Relaxed surfaces of Pd2Ge (P-62m)

Miller indices refer to the conventional cell with roughly a = 6.7 Å, c = 3.5 Å. A slab's termination, or an adsorbate's site, needn't be the most stable one. Unless it was free, the lattice is the bulk crystal's, which may come from another functional.

A (20-21) slab (15 Ge and 30 Pd atoms), relaxed in r2SCAN with the first 16 atoms held:
45
Lattice="6.6708 0 0 3.3354 9.0977 0 0 0 24.7984" pbc="T T F"
Pd 5.78 5.052 10.411
Pd 4.048 2.715 10.487
Ge 6.671 2.715 10.487
Pd 5.78 0.378 10.563
Ge 3.335 0.134 10.859
Pd 7.982 6.871 10.964
Pd 1.781 4.072 11.603
Pd 1.311 1.272 12.242
Ge 3.335 8.009 12.347
Pd 5.78 7.766 12.643
Pd 4.048 5.429 12.719
Ge 6.671 5.429 12.719
Pd 5.78 3.092 12.795
Ge 3.335 2.849 13.09
Pd 4.647 0.488 13.196
Pd 8.452 6.787 13.834
Pd 5.058 7.755 7.39
Ge 3.324 2.648 8.018
Pd 4.434 4.913 7.984
Ge 6.522 0.021 8.132
Pd 5.786 2.379 8.218
Pd 9.07 6.821 8.301
Pd 7.344 9.085 8.401
Ge 6.681 6.358 8.493
Pd 8.079 4.135 8.772
Pd 1.692 1.293 9.307
Ge 3.293 5.372 10.116
Pd 4.568 7.632 10.099
Pd 7.929 3.978 14.473
Ge 6.613 1.634 14.603
Pd 4.023 8.304 14.843
Pd 2.497 1.45 14.878
Pd 5.784 5.84 14.986
Ge 6.665 8.159 14.976
Ge 3.299 5.399 15.243
Pd 4.774 3.22 15.701
Pd 5.011 0.422 16.176
Pd 8.05 6.678 16.646
Ge 6.634 4.425 16.937
Pd 7.305 1.86 16.976
Pd 2.382 4.048 17.099
Pd 5.721 8.551 17.202
Ge 3.231 1.8 17.289
Pd 4.456 5.896 17.363
Ge 3.315 8.123 17.352
